Relaxed structures: I-4 Ni3P(101) on P6/mmm HfB2(10-11)

1 cell of Ni3P(101) on 3 of HfB2(10-11), with [11-1] along [1-10-1]; the film is strained by −0.3% and −4.5% in the plane and +3.0% along its normal. The learned potential PET-MAD placed the film on the substrate, for up to three pairs of terminations. DFT then relaxed up to 6 Å on each side of the interface, with the rest of the substrate held and the rest of the film rigid, and the same atoms of each slab alone.

The interface (36 B, 18 Hf, 36 Ni and 12 P atoms), relaxed in r2SCAN+rVV10:
102
Lattice="-4.6992 -4.4089 0 4.6992 -4.4089 0 0 0 38.4" pbc="T T F"
B 0.002 -6.543 7.241
B -1.565 -2.134 7.241
B 1.568 -2.134 7.241
Hf -3.132 -3.984 7.498
Hf 0.001 -3.984 7.498
Hf 3.134 -3.984 7.498
B -1.565 -5.916 7.721
B 1.568 -5.916 7.721
B 0.002 -1.507 7.721
B -1.566 -4.773 9.251
B 1.566 -4.773 9.251
B 0 -0.364 9.251
Hf -0.001 -6.69 9.637
Hf -1.567 -2.281 9.637
Hf 1.566 -2.281 9.637
B -3.134 -4.196 9.936
B -0.001 -4.196 9.936
B 3.132 -4.196 9.936
B -3.132 -3.082 11.387
B 0 -3.082 11.387
B 3.133 -3.082 11.387
Hf -1.566 -5.002 11.738
Hf 1.566 -5.002 11.738
Hf 0 -0.593 11.738
B 0 -6.935 12.086
B -1.566 -2.526 12.086
B 1.566 -2.526 12.086
B -3.133 -5.822 13.512
B 0 -5.822 13.512
B 3.133 -5.822 13.512
Hf -3.132 -3.34 13.869
Hf 0 -3.34 13.871
Hf 3.132 -3.341 13.871
B -1.564 -5.263 14.221
B 1.565 -5.263 14.223
B 0 -0.856 14.221
B 0 -8.559 15.654
B 1.564 -4.152 15.663
B -1.563 -4.15 15.658
Hf 0.001 -6.07 16.008
Hf -1.57 -1.659 16.015
Hf 1.569 -1.659 16.005
B -3.129 -3.595 16.358
B 0.004 -3.594 16.377
B 3.126 -3.599 16.358
B -1.561 -6.874 17.742
B 1.557 -6.863 17.747
B 0.006 -2.426 17.759
Hf 0.003 -8.812 18.124
Hf -1.554 -4.355 18.151
Hf 1.548 -4.375 18.2
B -0.011 -6.33 18.438
B 1.605 -1.896 18.443
B -1.587 -1.902 18.469
Ni -1.482 -7.268 19.763
Ni 1.449 -7.158 19.793
Ni 0.067 -2.271 19.826
Ni -0.1 -5.293 20.186
P -2.994 -5.13 20.248
P 3.017 -5.264 20.324
Ni 1.413 -3.836 21.138
Ni -1.412 -3.65 21.086
P -0.093 -6.922 21.603
Ni -2.154 -6.253 21.896
Ni 1.972 -6.156 22.123
Ni 3.505 -4.292 22.269
Ni -3.465 -4.119 22.274
Ni 0.065 -2.09 22.498
Ni -0.103 -4.903 22.72
P -1.579 -3.37 23.271
Ni 1.732 -3.504 23.8
Ni -0.496 -7.088 23.933
Ni -2.35 -5.394 24.104
P 0.23 -0.445 24.081
Ni -1.576 -1.494 24.442
P 0.983 -5.489 24.492
Ni -3.116 -3.257 25.041
Ni -0.519 -3.933 25.101
P 2.691 -2.545 25.578
Ni 0.645 -1.95 25.724
Ni 4.17 -4.171 26.145
Ni 1.73 -4.438 26.249
Ni -0.068 -6.192 26.387
Ni -2.092 -4.902 26.673
Ni -1.619 -2.204 26.85
P -3.445 -3.356 27.287
Ni 0.026 -3.598 27.812
Ni 2.348 -2.686 27.852
Ni 0.512 -1.057 28.042
P 3.124 -4.796 28.094
Ni 1.295 -5.821 28.436
P -0.905 -5.461 28.458
Ni -0.249 -7.63 28.925
Ni -2.368 -3.947 29.085
Ni -1.215 -1.971 29.618
P 0.851 -2.587 29.76
Ni -0.04 -4.503 30.197
Ni 2.424 -4.221 30.155
Ni -1.886 -6.179 30.287
Ni -4.063 -4.89 30.514
Ni 1.216 -6.625 30.674
P -0.562 -7.66 31.244

The strained slab of I-4 Ni3P(101) alone (36 Ni and 12 P atoms), relaxed in r2SCAN+rVV10:
48
Lattice="-4.6992 -4.4089 0 4.6992 -4.4089 0 0 0 25.6" pbc="T T F"
Ni 1.297 -7.16 7.199
Ni 3.53 -3.516 7.159
P -2.53 -4.783 7.276
Ni -0.465 -5.353 7.377
P 2.73 -5.502 7.529
Ni 0.273 -1.351 7.699
Ni -1.223 -3.191 8.22
Ni 1.294 -3.941 8.259
P -0.179 -6.96 8.785
Ni -2.252 -6.356 8.88
Ni 3.575 -4.491 9.45
Ni -3.384 -4.161 9.357
Ni 1.777 -6.154 9.575
Ni -0.259 -4.88 9.882
Ni 0.216 -2.228 10.004
P -1.629 -3.342 10.456
Ni -0.476 -7.095 11.047
Ni 1.864 -3.637 10.962
Ni -2.381 -5.455 11.199
P 0.23 -0.421 11.268
Ni 3.118 -5.891 11.682
P 0.938 -5.482 11.664
Ni -3.124 -3.278 12.214
Ni -0.534 -3.931 12.258
P 2.691 -2.549 12.748
Ni 0.645 -1.954 12.893
Ni 4.17 -4.176 13.315
Ni 1.73 -4.443 13.419
Ni -0.068 -6.197 13.556
Ni -2.092 -4.907 13.843
Ni -1.619 -2.208 14.02
P -3.445 -3.36 14.457
Ni 0.026 -3.603 14.982
Ni 2.348 -2.691 15.022
Ni 0.512 -1.062 15.212
P 3.124 -4.801 15.264
Ni 1.295 -5.825 15.605
P -0.905 -5.466 15.628
Ni -0.249 -7.635 16.095
Ni -2.368 -3.951 16.255
Ni -1.215 -1.976 16.788
P 0.851 -2.591 16.93
Ni 2.424 -4.226 17.325
Ni -0.04 -4.508 17.366
Ni -1.886 -6.184 17.457
Ni -4.063 -4.895 17.683
Ni 1.216 -6.629 17.843
P -0.562 -7.665 18.414

The interface (36 B, 18 Hf, 36 Ni and 12 P atoms), relaxed in r2SCAN+rVV10:
102
Lattice="-4.6992 -4.4089 0 4.6992 -4.4089 0 0 0 38.4" pbc="T T F"
B 0.002 -6.543 7.385
B -1.565 -2.134 7.385
B 1.568 -2.134 7.385
Hf -3.132 -3.984 7.643
Hf 0.001 -3.984 7.643
Hf 3.134 -3.984 7.643
B -1.565 -5.916 7.866
B 1.568 -5.916 7.866
B 0.002 -1.507 7.866
B -1.566 -4.773 9.396
B 1.566 -4.773 9.396
B 0 -0.364 9.396
Hf -0.001 -6.69 9.782
Hf -1.567 -2.281 9.782
Hf 1.566 -2.281 9.782
B -3.134 -4.196 10.081
B -0.001 -4.196 10.081
B 3.132 -4.196 10.081
B -3.132 -3.082 11.531
B 0 -3.082 11.531
B 3.133 -3.082 11.531
Hf -1.566 -5.002 11.882
Hf 1.566 -5.002 11.882
Hf 0 -0.593 11.882
B 0 -6.935 12.231
B -1.566 -2.526 12.231
B 1.566 -2.526 12.231
B -3.133 -5.822 13.657
B 0 -5.822 13.657
B 3.133 -5.822 13.657
Hf -3.135 -3.337 14.011
Hf 0.003 -3.339 14.011
Hf 3.134 -3.345 14.014
B -1.566 -5.261 14.359
B 1.57 -5.264 14.37
B -0.002 -0.856 14.37
B -0.004 -8.565 15.806
B 1.573 -4.155 15.805
B -1.567 -4.141 15.777
Hf 0.003 -6.076 16.146
Hf 1.565 -1.667 16.144
Hf -1.564 -1.669 16.179
B -3.154 -3.586 16.503
B 0.022 -3.587 16.506
B 3.139 -3.605 16.519
B -1.562 -6.872 17.895
B 1.528 -6.844 17.912
B 0.046 -2.428 17.904
Hf -1.577 -4.377 18.166
Hf 1.584 -4.391 18.34
Hf 0 -8.811 18.371
B -0.056 -6.26 18.597
B -1.563 -1.915 18.635
B 1.636 -1.843 18.587
Ni -1.556 -7.145 20.022
Ni 1.073 -7.038 20.053
Ni 0.501 -2.536 20.082
P -1.557 -3.159 20.307
Ni -0.218 -4.938 20.366
Ni -2.821 -4.98 20.534
Ni 3.211 -5.383 20.581
P 1.625 -4.043 21.264
Ni 0.057 -8.416 21.98
Ni 0.707 -5.977 22.287
P -1.393 -5.431 22.268
Ni -2.172 -3.205 22.302
Ni 1.534 -2.206 22.521
P -0.574 -1.636 22.637
Ni 2.544 -4.554 23.184
Ni -0.056 -3.864 23.262
P 0.994 -7.502 23.843
Ni -1.05 -6.939 23.913
Ni -2.182 -4.755 24.327
Ni 0.083 -0.589 24.428
Ni -1.669 -2.339 24.587
Ni 0.994 -5.455 24.885
Ni 1.402 -2.765 24.995
P -0.414 -3.944 25.517
Ni 3.078 -4.21 25.977
Ni 0.742 -7.672 26.062
Ni -1.159 -6.013 26.228
P -3.24 -5.39 26.282
P 2.167 -6.063 26.66
Ni -0.354 -2.042 26.69
Ni 0.697 -4.503 27.282
Ni -1.895 -3.831 27.251
P -0.785 -7.539 27.756
Ni 1.872 -2.54 27.928
Ni -4.011 -4.74 28.285
Ni 2.98 -5.034 28.4
Ni 1.145 -6.741 28.508
Ni -0.891 -5.491 28.858
Ni -0.377 -2.739 29.091
P -2.262 -3.918 29.468
Ni 1.214 -4.32 29.832
Ni -1.197 -7.655 29.978
Ni 1.674 -1.588 30.188
P -0.412 -0.919 30.368
Ni 2.465 -6.374 30.592
P 0.24 -6.063 30.779
Ni -3.763 -3.752 30.996
Ni -1.013 -4.325 31.081

The strained slab of I-4 Ni3P(101) alone (36 Ni and 12 P atoms), relaxed in r2SCAN+rVV10:
48
Lattice="-4.6992 -4.4089 0 4.6992 -4.4089 0 0 0 25.6" pbc="T T F"
P -1.711 -3.225 7.153
Ni 0.943 -7.189 7.551
Ni -0.274 -4.848 7.768
Ni -2.724 -5.071 7.949
Ni 0.109 -2.377 8.08
Ni 2.762 -5.55 8.241
Ni -1.376 -7.148 8.392
P 1.497 -3.902 8.689
Ni -4.517 -4.242 9.367
Ni -2.108 -3.278 9.51
Ni 0.714 -6.043 9.645
P -1.366 -5.403 9.662
P -0.697 -1.671 10.032
Ni 1.52 -2.071 10.085
Ni 2.525 -4.494 10.591
Ni -0.022 -3.862 10.602
P 1.061 -7.562 11.156
Ni -0.98 -6.951 11.304
Ni -2.149 -4.758 11.701
Ni 0.112 -0.633 11.801
Ni -1.665 -2.371 11.944
Ni 1.012 -5.482 12.239
Ni 1.438 -2.814 12.417
P -0.388 -3.965 12.878
Ni 3.104 -4.231 13.338
Ni 0.768 -7.692 13.422
Ni -1.133 -6.034 13.589
P -3.214 -5.411 13.643
P 2.193 -6.084 14.021
Ni -0.328 -2.063 14.051
Ni 0.723 -4.524 14.643
Ni -1.869 -3.852 14.612
P -0.759 -7.56 15.117
Ni 1.898 -2.56 15.289
Ni -3.985 -4.76 15.645
Ni 3.006 -5.055 15.761
Ni 1.171 -6.762 15.869
Ni -0.865 -5.512 16.219
Ni -0.351 -2.759 16.452
P -2.236 -3.939 16.828
Ni 1.24 -4.341 17.192
Ni -1.171 -7.676 17.338
Ni 1.7 -1.608 17.549
P -0.386 -0.94 17.729
Ni 2.491 -6.395 17.953
P 0.266 -6.084 18.139
Ni -0.987 -4.346 18.441
Ni -3.737 -3.773 18.357

The interface (36 B, 18 Hf, 36 Ni and 12 P atoms), relaxed in r2SCAN+rVV10:
102
Lattice="-4.6992 -4.4089 0 4.6992 -4.4089 0 0 0 38.4" pbc="T T F"
B 0.002 -6.543 7.369
B -1.565 -2.134 7.369
B 1.568 -2.134 7.369
Hf -3.132 -3.984 7.627
Hf 0.001 -3.984 7.627
Hf 3.134 -3.984 7.627
B -1.565 -5.916 7.85
B 1.568 -5.916 7.85
B 0.002 -1.507 7.85
B -1.566 -4.773 9.379
B 1.566 -4.773 9.379
B 0 -0.364 9.379
Hf -0.001 -6.69 9.766
Hf -1.567 -2.281 9.766
Hf 1.566 -2.281 9.766
B -3.134 -4.196 10.065
B -0.001 -4.196 10.065
B 3.132 -4.196 10.065
B -3.132 -3.082 11.515
B 0 -3.082 11.515
B 3.133 -3.082 11.515
Hf -1.566 -5.002 11.866
Hf 1.566 -5.002 11.866
Hf 0 -0.593 11.866
B 0 -6.935 12.215
B -1.566 -2.526 12.215
B 1.566 -2.526 12.215
B -3.133 -5.822 13.641
B 0 -5.822 13.641
B 3.133 -5.822 13.641
Hf -3.133 -3.339 13.997
Hf -0.004 -3.341 13.999
Hf 3.133 -3.339 13.997
B 1.565 -5.263 14.349
B 0.001 -0.851 14.349
B -1.57 -5.26 14.353
B 0 -8.55 15.789
B -1.575 -4.148 15.797
B 1.564 -4.149 15.78
Hf -0.003 -6.064 16.14
Hf -1.571 -1.652 16.132
Hf 1.563 -1.653 16.136
B -3.138 -3.583 16.511
B -0.004 -3.598 16.482
B 3.129 -3.581 16.482
B 0.001 -2.459 17.831
B 1.55 -6.862 17.932
B -1.571 -6.837 17.863
Hf -0.024 -8.739 18.299
Hf 1.58 -4.402 18.265
Hf -1.572 -4.4 18.358
B -1.568 -1.935 18.535
B -0.002 -6.284 18.621
B 1.541 -1.849 18.562
Ni 0.217 -2.847 19.828
Ni -1.734 -6.964 19.872
Ni -3.485 -5.098 20.383
P -1.262 -1.418 20.408
Ni -0.027 -5.292 20.565
P 0.708 -7.38 20.994
Ni -1.85 -3.498 21.068
P 1.484 -3.619 21.382
Ni 3.688 -4.088 21.572
Ni 1.95 -5.766 21.993
Ni -0.017 -2.075 22.165
P -1.49 -5.092 22.468
Ni -3.508 -4.491 22.82
Ni -0.064 -6.695 23.073
Ni 2.223 -2.551 23.173
Ni 0.414 -4.288 23.342
Ni -1.62 -2.999 23.692
Ni 3.518 -4.764 23.88
P 1.674 -5.885 24.286
Ni -1.866 -5.211 24.835
Ni 0.502 -1.78 24.763
Ni -3.762 -3.537 25.03
P -1.158 -7.339 25.052
Ni 1.728 -4 25.49
P -0.444 -3.618 25.452
Ni 0.186 -5.796 26.037
Ni -1.9 -2.052 26.077
P -3.396 -5.087 26.534
Ni 3.961 -4.485 26.698
Ni -1.913 -6.705 27.114
Ni 0.362 -2.586 27.219
Ni -1.456 -4.309 27.348
Ni 1.222 -7.416 27.635
Ni 1.679 -4.748 27.834
P -0.176 -5.895 28.305
Ni -1.343 -1.754 28.729
Ni -3.706 -5.206 28.751
Ni -0.859 -7.979 29.028
P 1.735 -2.912 29.057
P -2.275 -3.619 29.426
Ni -0.113 -3.995 29.462
Ni 0.949 -6.438 30.025
Ni -1.653 -5.782 29.993
Ni 2.104 -4.457 30.541
P -0.579 -0.677 30.64
Ni 0.884 -2.242 30.903
Ni -3.395 -4.228 31.106
Ni -1.56 -2.535 31.112

The strained slab of I-4 Ni3P(101) alone (36 Ni and 12 P atoms), relaxed in r2SCAN+rVV10:
48
Lattice="-4.6992 -4.4089 0 4.6992 -4.4089 0 0 0 25.6" pbc="T T F"
Ni 0.275 -2.969 7.129
Ni -4.02 -4.809 7.427
P -1.16 -1.493 7.6
Ni -2.31 -6.187 8.163
Ni -0.111 -5.174 8.238
Ni -1.964 -3.514 8.217
P 0.6 -7.247 8.263
Ni 3.539 -3.997 8.784
P 1.407 -3.645 8.753
Ni 1.998 -5.812 9.287
Ni -0.071 -2.023 9.45
P -1.59 -4.998 9.851
Ni -3.626 -4.397 9.994
Ni -0.119 -6.657 10.399
Ni 2.171 -2.546 10.556
Ni 0.382 -4.275 10.696
Ni -1.65 -2.981 10.976
Ni 3.48 -4.726 11.134
P 1.652 -5.872 11.585
Ni 0.451 -1.728 12.072
Ni -1.89 -5.175 12.159
Ni 0.906 -7.934 12.296
P -1.18 -7.318 12.364
Ni 1.704 -3.967 12.792
P -0.469 -3.577 12.763
Ni 0.162 -5.764 13.339
Ni -1.924 -2.019 13.379
P -3.42 -5.055 13.836
Ni 3.937 -4.452 14
Ni -1.936 -6.672 14.416
Ni 0.338 -2.553 14.521
Ni -1.48 -4.276 14.65
Ni 1.199 -7.384 14.937
Ni 1.655 -4.715 15.136
P -0.2 -5.863 15.606
Ni -1.367 -1.721 16.03
Ni -3.73 -5.173 16.052
Ni -0.883 -7.946 16.33
P 1.711 -2.879 16.359
P -2.299 -3.586 16.727
Ni -0.137 -3.962 16.763
Ni 0.925 -6.405 17.327
Ni -1.676 -5.749 17.294
Ni 2.08 -4.425 17.843
P -0.603 -0.644 17.942
Ni 0.86 -2.21 18.204
Ni -3.419 -4.196 18.408
Ni -1.584 -2.503 18.414
